Relaxed structures from a DFT study of B on Ga's site at the coherent twin boundary on (111) in GaSb (F-43m)

They can include metastable forms and reference structures, such as a clean host or a free molecule. Learned potentials proposed many of the starting structures, and made any amorphous part.

A guest at one site (BGa119Sb120), relaxed in r2SCAN:
240
Lattice="13.009 -7.5107 0 0 15.0215 0 0 0 35.4334" pbc="T T T"
Ga 6.51 -3.756 -0.003
Ga 10.86 -3.766 0.03
Ga 8.676 -0.003 -0.003
Ga 6.484 3.745 0.029
Ga 10.835 3.755 -0.003
Ga 0.001 7.517 -0.003
Ga 4.334 7.517 -0.003
Ga 8.668 7.508 -0.003
Ga 2.168 11.29 0.029
Sb -0.001 0.001 2.644
Sb 4.336 0.001 2.644
Sb 2.168 3.756 2.644
Sb 6.512 -3.758 2.652
Sb 10.877 -3.775 2.697
Sb 8.679 -0.004 2.652
Sb 6.468 3.735 2.697
Sb 10.833 3.753 2.652
Sb 0.001 7.52 2.652
Sb 4.335 7.52 2.652
Sb 8.665 7.507 2.652
Sb 2.168 11.309 2.697
Ga 8.683 -5.01 3.538
Ga 6.506 -1.252 3.525
Ga 10.849 -1.257 3.538
Ga 8.663 2.5 3.538
Ga 2.168 6.262 3.525
Ga 6.496 6.254 3.538
Ga 10.839 6.26 3.525
Ga 0.001 10.026 3.538
Ga 4.335 10.026 3.538
Ga 2.168 -1.193 3.595
Ga 0.05 2.476 3.595
Ga 4.287 2.476 3.595
Sb 8.724 -5.026 6.189
Sb 6.517 -1.259 6.175
Sb 10.883 -1.285 6.189
Sb 8.622 2.484 6.189
Sb 6.461 6.226 6.189
Sb 2.167 6.274 6.175
Sb 10.827 6.252 6.176
Sb 0.008 10.069 6.189
Sb 4.328 10.068 6.188
Sb 2.168 -0.982 6.271
Sb 0.233 2.37 6.272
Sb 4.104 2.37 6.271
Ga 10.927 -6.274 7.07
Ga 8.689 -2.512 7.065
Ga 4.308 -2.421 7.069
Ga 6.419 1.236 7.07
B 2.17 1.253 7.055
Ga 10.841 1.253 7.064
Ga 0.057 4.942 7.07
Ga 4.28 4.942 7.07
Ga 8.656 4.998 7.065
Ga 2.169 8.782 7.065
Ga 6.505 8.764 7.063
Ga 0.029 12.602 7.07
Sb 2.169 1.252 9.447
Sb 4.34 -2.502 9.736
Sb 8.673 -2.504 9.736
Sb 6.505 1.248 9.736
Sb 10.841 1.251 9.735
Sb 0.003 5.009 9.737
Sb 4.333 5.009 9.737
Sb 8.673 5.007 9.736
Sb 13.006 5.009 9.737
Sb 2.168 8.762 9.736
Sb 6.505 8.762 9.734
Sb 10.841 8.758 9.737
Ga 2.168 -1.209 10.543
Ga 0.038 2.481 10.544
Ga 4.298 2.481 10.544
Ga 8.671 -5.007 10.621
Ga 6.504 -1.253 10.627
Ga 10.84 -1.252 10.621
Ga 8.673 2.503 10.621
Ga 2.167 6.259 10.628
Ga 6.505 6.259 10.621
Ga 10.84 6.258 10.627
Ga -0.001 10.013 10.621
Ga 4.336 10.013 10.621
Sb 2.169 -1.222 13.215
Sb 0.027 2.488 13.215
Sb 4.311 2.488 13.215
Sb 8.677 -5.011 13.271
Sb 6.506 -1.253 13.277
Sb 10.846 -1.253 13.271
Sb 8.671 2.5 13.271
Sb 2.169 6.259 13.277
Sb 6.502 6.258 13.271
Sb 10.841 6.258 13.277
Sb 0 10.018 13.271
Sb 4.339 10.018 13.27
Ga 10.863 -3.769 14.123
Ga 0.006 0.002 14.144
Ga 4.332 0.002 14.144
Ga 2.169 3.748 14.144
Ga 6.483 3.742 14.122
Ga 2.169 11.291 14.122
Ga 6.508 -3.756 14.157
Ga 8.675 -0.004 14.157
Ga 10.838 3.754 14.157
Ga 0.002 7.513 14.157
Ga 4.336 7.513 14.157
Ga 8.671 7.507 14.157
Sb 6.507 -3.757 16.811
Sb 10.853 -3.762 16.787
Sb 0.004 0.001 16.801
Sb 4.335 0.001 16.801
Sb 8.675 -0.002 16.812
Sb 6.495 3.749 16.787
Sb 2.169 3.751 16.801
Sb 10.841 3.754 16.812
Sb 0.001 7.511 16.812
Sb 4.338 7.511 16.811
Sb 8.673 7.509 16.811
Sb 2.17 11.278 16.787
Ga 10.844 -6.26 17.69
Ga 4.336 -2.502 17.69
Ga 8.683 -2.51 17.685
Ga 2.169 1.251 17.695
Ga 6.502 1.251 17.69
Ga 10.842 1.251 17.698
Ga 0.002 5.004 17.691
Ga 4.335 5.004 17.69
Ga 8.664 5.001 17.685
Ga 2.169 8.772 17.685
Ga 6.505 8.762 17.698
Ga 0.002 12.519 17.69
Sb 10.843 -6.26 20.348
Sb 4.336 -2.503 20.348
Sb 8.678 -2.507 20.345
Sb 6.504 1.251 20.348
Sb 0.001 5.005 20.348
Sb 4.337 5.005 20.348
Sb 8.669 5.004 20.344
Sb 2.169 8.767 20.344
Sb 0.002 12.518 20.348
Sb 2.169 1.251 20.352
Sb 10.842 1.251 20.354
Sb 6.505 8.762 20.353
Ga 8.674 -5.009 21.237
Ga 2.169 -1.252 21.238
Ga 6.507 -1.254 21.23
Ga 10.842 -1.254 21.237
Ga 0.001 2.502 21.239
Ga 4.336 2.502 21.238
Ga 8.672 2.502 21.237
Ga 2.169 6.26 21.23
Ga 6.504 6.257 21.237
Ga 10.839 6.256 21.23
Ga 0.001 10.014 21.237
Ga 4.337 10.015 21.237
Sb 8.674 -5.008 23.892
Sb 2.169 -1.252 23.894
Sb 6.506 -1.253 23.888
Sb 10.842 -1.253 23.893
Sb 0.001 2.503 23.894
Sb 4.337 2.503 23.894
Sb 8.673 2.503 23.892
Sb 2.169 6.26 23.888
Sb 6.505 6.258 23.892
Sb 10.84 6.258 23.888
Sb 0.001 10.014 23.892
Sb 4.337 10.014 23.892
Ga 6.505 -3.756 24.783
Ga 10.841 -3.757 24.784
Ga 4.338 -0.002 24.784
Ga 8.672 -0.002 24.783
Ga 2.168 3.757 24.784
Ga 6.504 3.754 24.784
Ga 10.841 3.755 24.783
Ga 0.001 7.51 24.783
Ga 4.336 7.51 24.783
Ga 8.673 7.509 24.783
Ga 13.007 7.508 24.784
Ga 2.168 11.265 24.784
Sb 6.505 -3.755 27.458
Sb 10.841 -3.755 27.457
Sb 4.339 -0.001 27.46
Sb 8.672 0 27.458
Sb 2.168 3.758 27.46
Sb 6.505 3.756 27.457
Sb 10.841 3.756 27.458
Sb 0.001 7.511 27.458
Sb 4.336 7.511 27.458
Sb 8.673 7.511 27.458
Sb 13.007 7.51 27.46
Sb 2.168 11.266 27.457
Ga 8.674 -5.006 28.348
Ga 2.169 -1.252 28.348
Ga 10.841 -1.251 28.348
Ga 0.001 2.504 28.348
Ga 4.338 2.504 28.348
Ga 8.673 2.504 28.348
Ga 6.506 6.259 28.348
Ga 0.001 10.015 28.348
Ga 4.337 10.015 28.348
Ga 6.508 -1.252 28.355
Ga 2.169 6.262 28.355
Ga 10.839 6.258 28.355
Sb 8.672 -5.007 31.002
Sb 13.008 -5.006 31.002
Sb 2.167 -1.252 31.002
Sb 6.508 -1.254 31.012
Sb 10.84 -1.252 31.002
Sb 4.336 2.504 31.002
Sb 8.671 2.504 31.002
Sb 2.167 6.265 31.012
Sb 6.503 6.259 31.002
Sb 10.835 6.257 31.012
Sb -0.001 10.015 31.002
Sb 4.335 10.015 31.002
Ga 10.84 -6.258 31.89
Ga 4.336 -2.504 31.89
Ga 8.68 -2.507 31.9
Ga 2.168 1.252 31.884
Ga 6.505 1.253 31.89
Ga 10.841 1.252 31.886
Ga -0.001 5.008 31.89
Ga 4.337 5.008 31.89
Ga 8.665 5.003 31.9
Ga 2.168 8.772 31.9
Ga 6.504 8.763 31.886
Ga 0 12.518 31.89
Sb 4.338 -2.504 34.547
Sb 2.167 1.253 34.539
Sb 6.506 1.251 34.547
Sb 10.84 1.252 34.541
Sb 0 5.01 34.547
Sb 4.335 5.01 34.547
Sb 13.006 5.007 34.547
Sb 6.504 8.763 34.541
Sb 10.838 8.762 34.547
Sb 8.688 -2.512 34.561
Sb 8.656 4.998 34.561
Sb 2.167 8.782 34.561
Ga -0.001 0.001 35.423
Ga 4.336 0.001 35.422
Ga 2.168 3.757 35.423

A guest at one site (BGa119Sb120), relaxed in r2SCAN:
240
Lattice="13.009 -7.5107 0 0 15.0215 0 0 0 35.4334" pbc="T T T"
Ga 6.506 -3.751 0.004
Ga 10.845 -3.758 0.004
Ga 8.673 0 -0.003
Ga 10.838 3.753 0.004
Ga 0.005 7.509 0.004
Ga 8.669 7.509 0.004
Ga 2.168 11.271 0.004
Sb 4.339 -0.007 2.641
Sb 2.165 3.757 2.641
Sb 6.512 3.757 2.641
Sb 10.851 -3.762 2.664
Sb 6.508 -3.747 2.664
Sb 0.002 -0.001 2.654
Sb 8.675 -0.001 2.654
Sb 10.836 3.749 2.664
Sb 0.011 7.506 2.664
Sb 4.339 7.51 2.654
Sb 8.666 7.506 2.664
Sb 2.169 11.274 2.664
Ga 8.676 -5.008 3.543
Ga 10.846 -1.254 3.537
Ga 4.339 2.503 3.488
Ga 10.842 6.257 3.537
Ga 0.003 10.014 3.543
Ga 4.339 10.016 3.537
Ga 2.171 -1.239 3.555
Ga 6.507 -1.239 3.555
Ga 0.015 2.496 3.555
Ga 8.664 2.496 3.555
Ga 2.183 6.251 3.555
Ga 6.496 6.251 3.555
Sb 4.34 2.502 6.133
Sb 8.676 -5.009 6.198
Sb 10.843 -1.253 6.189
Sb 2.177 -1.229 6.216
Sb 6.502 -1.229 6.216
Sb 0.028 2.494 6.216
Sb 8.652 2.494 6.216
Sb 2.19 6.24 6.216
Sb 6.489 6.24 6.216
Sb 10.846 6.258 6.189
Sb 0.003 10.013 6.198
Sb 4.34 10.011 6.189
Ga 10.854 -6.259 7.078
Ga 4.341 -2.507 7.077
Ga 8.671 -2.498 7.078
Ga 2.223 1.28 7.136
Ga 6.458 1.28 7.136
Ga 10.836 1.252 7.078
Ga 4.34 4.947 7.136
Ga 0.003 5.007 7.077
Ga 8.678 5.007 7.077
Ga 2.175 8.753 7.078
Ga 6.505 8.753 7.078
Ga 0.01 12.524 7.078
Sb 10.894 -6.245 9.747
Sb 8.637 -2.47 9.747
Sb 13.001 -2.498 9.747
Sb 10.793 1.265 9.747
Sb 8.687 5.012 9.746
Sb 2.182 8.71 9.747
Sb 6.495 8.709 9.747
Sb 4.339 12.503 9.746
Sb 0.042 12.552 9.747
Sb 2.404 1.385 9.834
Sb 6.274 1.385 9.834
Sb 4.339 4.735 9.833
Ga 8.675 -5.01 10.619
Ga 2.221 -1.186 10.63
Ga 6.456 -1.186 10.63
Ga 10.828 -1.246 10.63
Ga 0.086 2.512 10.63
B 4.338 2.501 10.625
Ga 8.59 2.512 10.63
Ga 2.204 6.179 10.63
Ga 6.473 6.178 10.63
Ga 10.858 6.266 10.63
Ga 0.002 10.012 10.618
Ga 4.338 9.995 10.63
Sb 4.339 2.503 12.988
Sb 8.675 -5.008 13.27
Sb 2.172 -1.253 13.276
Sb 6.505 -1.253 13.276
Sb 10.839 -1.25 13.279
Sb 0.002 2.504 13.276
Sb 8.674 2.504 13.276
Sb 2.169 6.257 13.276
Sb 6.508 6.257 13.276
Sb 10.847 6.26 13.279
Sb 0.002 10.013 13.27
Sb 4.338 10.009 13.279
Ga 4.338 0.045 14.08
Ga 2.209 3.731 14.08
Ga 6.466 3.731 14.08
Ga 10.84 -3.755 14.156
Ga 0.006 0.001 14.159
Ga 8.67 0.001 14.16
Ga 10.845 3.755 14.155
Ga -0.001 7.511 14.156
Ga 4.338 7.505 14.159
Ga 8.676 7.511 14.155
Ga 2.17 11.263 14.156
Ga 6.506 11.263 14.156
Sb 6.506 -3.753 16.808
Sb 10.842 -3.758 16.809
Sb 0.002 0.001 16.813
Sb 4.336 0.031 16.754
Sb 8.671 0.001 16.813
Sb 2.195 3.74 16.755
Sb 6.478 3.74 16.754
Sb 10.839 3.753 16.808
Sb 0.003 7.511 16.808
Sb 4.336 7.509 16.812
Sb 8.669 7.511 16.808
Sb 2.167 11.269 16.808
Ga 4.336 -2.478 17.66
Ga 8.674 -2.503 17.695
Ga 10.841 1.249 17.695
Ga 2.173 1.255 17.685
Ga 6.498 1.255 17.685
Ga 0.021 4.995 17.66
Ga 4.336 5.001 17.685
Ga 8.65 4.995 17.66
Ga 13.006 5.008 17.695
Ga 2.17 8.764 17.695
Ga 6.502 8.764 17.695
Ga 10.839 8.76 17.695
Sb 4.334 -2.491 20.325
Sb 8.671 -2.503 20.35
Sb 2.169 1.255 20.342
Sb 6.499 1.255 20.342
Sb 10.839 1.252 20.35
Sb 0.008 5.002 20.325
Sb 4.334 5.004 20.342
Sb 8.66 5.002 20.325
Sb 13.006 5.008 20.35
Sb 2.166 8.764 20.349
Sb 6.502 8.764 20.35
Sb 10.838 8.763 20.35
Ga 8.67 -5.007 21.235
Ga 10.847 -1.257 21.223
Ga 2.167 -1.249 21.229
Ga 6.5 -1.249 21.229
Ga -0.001 2.504 21.229
Ga 4.333 2.504 21.236
Ga 8.667 2.504 21.229
Ga 13.006 2.504 21.235
Ga 2.166 6.257 21.229
Ga 6.5 6.257 21.229
Ga 10.829 6.254 21.223
Ga 4.333 10.026 21.223
Sb 8.669 -5.006 23.89
Sb 13.007 -5.005 23.885
Sb 10.842 -1.253 23.881
Sb 2.166 -1.25 23.885
Sb 6.5 -1.25 23.885
Sb 4.333 2.505 23.891
Sb 8.668 2.506 23.885
Sb 13.006 2.505 23.889
Sb 2.165 6.259 23.885
Sb 6.501 6.259 23.885
Sb 10.833 6.258 23.881
Sb 4.333 10.021 23.881
Ga 6.5 -3.753 24.778
Ga 10.838 -3.755 24.778
Ga 4.332 0.001 24.781
Ga 8.671 0 24.772
Ga 13.006 0 24.778
Ga 2.164 3.757 24.781
Ga 6.501 3.756 24.781
Ga 10.836 3.756 24.778
Ga 4.332 7.514 24.771
Ga 8.668 7.511 24.778
Ga 13.003 7.51 24.771
Ga 2.165 11.268 24.778
Sb 13.006 -7.51 27.448
Sb 8.671 0.001 27.448
Sb 4.334 7.513 27.448
Sb 6.502 -3.754 27.453
Sb 10.838 -3.754 27.453
Sb 4.334 0.001 27.455
Sb 13.006 0.001 27.453
Sb 2.165 3.757 27.455
Sb 6.503 3.757 27.455
Sb 10.838 3.757 27.453
Sb 8.67 7.512 27.453
Sb 2.166 11.268 27.453
Ga 8.671 -5.005 28.344
Ga 13.006 -5.007 28.344
Ga 2.164 -1.25 28.344
Ga 6.504 -1.25 28.344
Ga 10.838 -1.249 28.343
Ga 4.334 2.505 28.344
Ga 8.672 2.504 28.344
Ga 13.007 2.505 28.344
Ga 2.167 6.263 28.344
Ga 6.502 6.262 28.344
Ga 10.84 6.261 28.343
Ga 4.334 10.015 28.343
Sb 8.671 -5.007 30.999
Sb 13.005 -5.007 30.999
Sb 6.504 -1.252 30.999
Sb 10.837 -1.25 30.998
Sb 4.334 2.504 30.998
Sb 8.672 2.503 30.999
Sb 13.007 2.504 30.999
Sb 2.166 6.261 30.999
Sb 6.502 6.261 30.999
Sb 10.84 6.261 30.997
Sb 4.334 10.013 30.997
Sb 2.165 13.769 30.999
Ga 10.838 -6.259 31.889
Ga 8.672 -2.504 31.889
Ga 13.006 -2.502 31.882
Ga 2.166 1.252 31.883
Ga 6.504 1.252 31.883
Ga 10.841 1.252 31.889
Ga 4.335 5.009 31.883
Ga 8.673 5.009 31.881
Ga 13.006 5.007 31.889
Ga 2.166 8.765 31.889
Ga 6.503 8.765 31.888
Ga 4.335 12.517 31.882
Sb 8.676 -2.505 34.548
Sb 13.006 -2.502 34.539
Sb 10.844 1.25 34.547
Sb 2.168 1.251 34.54
Sb 6.505 1.251 34.54
Sb 4.336 5.008 34.54
Sb 8.676 5.009 34.539
Sb 13.006 5.006 34.547
Sb 2.168 8.766 34.547
Sb 6.504 8.766 34.547
Sb 10.838 8.761 34.548
Sb 4.336 12.515 34.539
Ga 0.001 0 35.43
Ga 4.337 -0.004 35.42
Ga 2.166 3.758 35.42
Ga 6.509 3.758 35.42
Ga 4.337 7.511 35.43

A guest at one site (BGa119Sb120), relaxed in r2SCAN:
240
Lattice="13.009 -7.5107 0 0 15.0215 0 0 0 35.4334" pbc="T T T"
Ga 10.85 -3.759 -0.002
Ga 6.504 -3.745 -0.002
Ga 10.832 3.752 -0.002
Ga 0.007 7.506 -0.002
Ga 8.664 7.506 -0.003
Ga 2.169 11.276 -0.002
Ga 4.336 0.06 0.058
Ga 2.22 3.726 0.058
Ga 6.453 3.726 0.058
Sb 10.889 -3.774 2.649
Sb 6.497 -3.706 2.649
Sb 8.681 -0.005 2.642
Sb 10.793 3.737 2.649
Sb 0.039 7.479 2.649
Sb 4.336 7.521 2.642
Sb 8.633 7.479 2.649
Sb 13 7.506 2.642
Sb 2.176 11.317 2.649
Sb 4.336 0.267 2.738
Sb 2.4 3.622 2.738
Sb 6.273 3.622 2.738
Ga 8.674 -5.007 3.523
Ga 10.856 -1.259 3.52
Ga 2.202 -1.174 3.527
Ga 6.472 -1.175 3.527
Ga 0.084 2.494 3.527
B 4.338 2.504 3.529
Ga 8.59 2.494 3.527
Ga 2.219 6.192 3.527
Ga 6.455 6.192 3.527
Ga 10.827 6.251 3.519
Ga 0.001 10.015 3.523
Ga 4.337 10.031 3.519
Sb 4.337 2.503 5.896
Sb 8.673 -5.008 6.176
Sb 6.508 -1.252 6.173
Sb 10.845 -1.254 6.171
Sb -0.001 2.501 6.173
Sb 8.675 2.501 6.173
Sb 2.17 6.261 6.173
Sb 6.504 6.261 6.173
Sb 10.838 6.257 6.171
Sb 0 10.014 6.176
Sb 4.337 10.018 6.171
Sb 2.166 13.769 6.173
Ga 2.206 1.273 6.983
Ga 6.469 1.273 6.984
Ga 4.337 4.965 6.984
Ga 4.337 -2.5 7.058
Ga 8.678 -2.503 7.061
Ga 10.844 1.247 7.061
Ga 0.004 5.005 7.058
Ga 8.671 5.005 7.058
Ga 13.005 5.008 7.061
Ga 2.172 8.766 7.062
Ga 6.503 8.766 7.061
Ga 10.84 8.758 7.061
Sb 10.844 -6.259 9.732
Sb 8.671 -2.502 9.732
Sb 2.194 1.265 9.676
Sb 6.48 1.265 9.676
Sb 10.838 1.252 9.732
Sb -0.001 5.008 9.728
Sb 4.337 4.978 9.676
Sb 8.675 5.008 9.727
Sb 2.17 8.759 9.732
Sb 6.504 8.759 9.731
Sb 0.003 12.519 9.732
Sb 4.337 12.515 9.728
Ga 8.673 -5.008 10.62
Ga 10.84 -1.252 10.62
Ga 2.173 -1.236 10.596
Ga 6.5 -1.236 10.596
Ga 0.017 2.498 10.596
Ga 4.336 2.503 10.623
Ga 8.655 2.498 10.596
Ga 2.181 6.245 10.596
Ga 6.492 6.245 10.596
Ga 10.842 6.258 10.619
Ga 0 10.013 10.62
Ga 4.336 10.012 10.62
Sb 8.674 -5.007 13.271
Sb 10.843 -1.252 13.271
Sb 2.17 -1.244 13.255
Sb 6.506 -1.244 13.255
Sb 0.009 2.5 13.255
Sb 4.338 2.503 13.273
Sb 8.667 2.5 13.255
Sb 2.177 6.255 13.255
Sb 6.499 6.255 13.255
Sb 10.842 6.258 13.271
Sb 0.002 10.014 13.271
Sb 4.338 10.015 13.271
Ga 10.848 -3.759 14.148
Ga 6.505 -3.749 14.148
Ga 10.835 3.751 14.148
Ga 0.007 7.507 14.148
Ga 8.667 7.507 14.148
Ga 2.169 11.273 14.148
Ga 0.002 0 14.153
Ga 4.337 -0.001 14.153
Ga 8.672 0 14.153
Ga 2.168 3.755 14.153
Ga 6.506 3.755 14.153
Ga 4.337 7.509 14.153
Sb 6.505 -3.752 16.806
Sb 10.845 -3.757 16.806
Sb 0.001 0 16.809
Sb 4.337 0 16.81
Sb 8.673 0 16.809
Sb 2.169 3.755 16.81
Sb 6.506 3.755 16.81
Sb 10.839 3.754 16.806
Sb 0.004 7.509 16.806
Sb 4.337 7.51 16.809
Sb 8.671 7.509 16.806
Sb 2.169 11.269 16.806
Ga 4.337 -2.503 17.699
Ga 8.675 -2.505 17.694
Ga 2.169 1.252 17.697
Ga 6.505 1.252 17.697
Ga 10.843 1.25 17.694
Ga 0.001 5.006 17.699
Ga 4.337 5.006 17.697
Ga 8.672 5.006 17.699
Ga 13.007 5.006 17.694
Ga 2.169 8.764 17.694
Ga 6.505 8.764 17.694
Ga 10.839 8.761 17.694
Sb 10.84 -6.259 20.352
Sb 4.337 -2.503 20.357
Sb 8.674 -2.504 20.352
Sb 2.169 1.252 20.355
Sb 6.505 1.252 20.355
Sb 10.842 1.251 20.352
Sb 0.001 5.007 20.357
Sb 4.337 5.007 20.355
Sb 8.673 5.007 20.356
Sb 2.169 8.763 20.352
Sb 6.505 8.764 20.352
Sb 0 12.517 20.352
Ga 8.672 -5.007 21.241
Ga 2.166 -1.252 21.242
Ga 6.506 -1.252 21.241
Ga 10.84 -1.252 21.241
Ga -0.001 2.502 21.242
Ga 4.336 2.503 21.242
Ga 8.673 2.502 21.241
Ga 2.169 6.26 21.241
Ga 6.503 6.26 21.241
Ga 10.841 6.259 21.241
Ga 0 10.014 21.241
Ga 4.336 10.013 21.241
Sb 8.673 -5.007 23.897
Sb 2.166 -1.251 23.898
Sb 6.506 -1.251 23.898
Sb 10.841 -1.252 23.897
Sb -0.001 2.502 23.898
Sb 4.336 2.504 23.898
Sb 8.673 2.502 23.898
Sb 2.17 6.261 23.898
Sb 6.503 6.261 23.898
Sb 10.841 6.259 23.896
Sb 0 10.014 23.897
Sb 4.336 10.014 23.897
Ga 6.503 -3.756 24.788
Ga 10.84 -3.755 24.788
Ga 4.336 -0.001 24.787
Ga 8.674 -0.001 24.795
Ga 2.167 3.756 24.787
Ga 6.505 3.756 24.787
Ga 10.84 3.756 24.787
Ga -0.001 7.51 24.788
Ga 4.336 7.513 24.795
Ga 8.672 7.51 24.787
Ga 13.006 7.509 24.795
Ga 2.168 11.266 24.788
Sb 6.504 -3.754 27.462
Sb 10.841 -3.755 27.462
Sb 4.336 0 27.461
Sb 8.677 -0.002 27.472
Sb 2.167 3.756 27.461
Sb 6.505 3.756 27.461
Sb 10.84 3.756 27.462
Sb 0 7.511 27.462
Sb 4.336 7.517 27.472
Sb 8.672 7.511 27.462
Sb 13.004 7.509 27.472
Sb 2.168 11.267 27.462
Ga 4.337 2.505 28.348
Ga 8.673 -5.006 28.351
Ga 2.169 -1.252 28.354
Ga 6.505 -1.252 28.354
Ga 10.849 -1.255 28.364
Ga 0 2.506 28.354
Ga 8.674 2.505 28.354
Ga 2.168 6.26 28.354
Ga 6.506 6.26 28.354
Ga 10.834 6.256 28.364
Ga 0 10.015 28.351
Ga 4.337 10.024 28.364
Sb 8.671 -5.007 31.004
Sb 13.006 -5.008 31.009
Sb 6.506 -1.252 31.009
Sb 10.856 -1.261 31.022
Sb 4.335 2.504 31
Sb 8.673 2.502 31.008
Sb 10.823 6.25 31.022
Sb 2.167 6.262 31.009
Sb 6.503 6.261 31.008
Sb -0.001 10.015 31.004
Sb 4.335 10.034 31.022
Sb 2.165 13.769 31.009
Ga 4.336 -2.48 31.925
Ga 8.678 -2.504 31.891
Ga 10.844 1.248 31.891
Ga 2.168 1.252 31.884
Ga 6.504 1.252 31.883
Ga 0.02 4.996 31.925
Ga 4.336 5.008 31.883
Ga 8.652 4.996 31.924
Ga 13.003 5.007 31.891
Ga 2.17 8.768 31.891
Ga 6.502 8.768 31.891
Ga 10.837 8.759 31.891
Sb 8.679 -2.506 34.546
Sb 10.845 1.247 34.546
Sb 2.167 1.252 34.539
Sb 6.504 1.252 34.539
Sb 4.336 5.007 34.539
Sb 13.001 5.005 34.546
Sb 2.169 8.77 34.546
Sb 6.502 8.77 34.546
Sb 10.835 8.758 34.546
Sb 4.336 -2.46 34.593
Sb 0.036 4.986 34.593
Sb 8.635 4.986 34.592
Ga -0.001 0 35.423
Ga 8.673 0 35.423
Ga 4.336 7.511 35.423
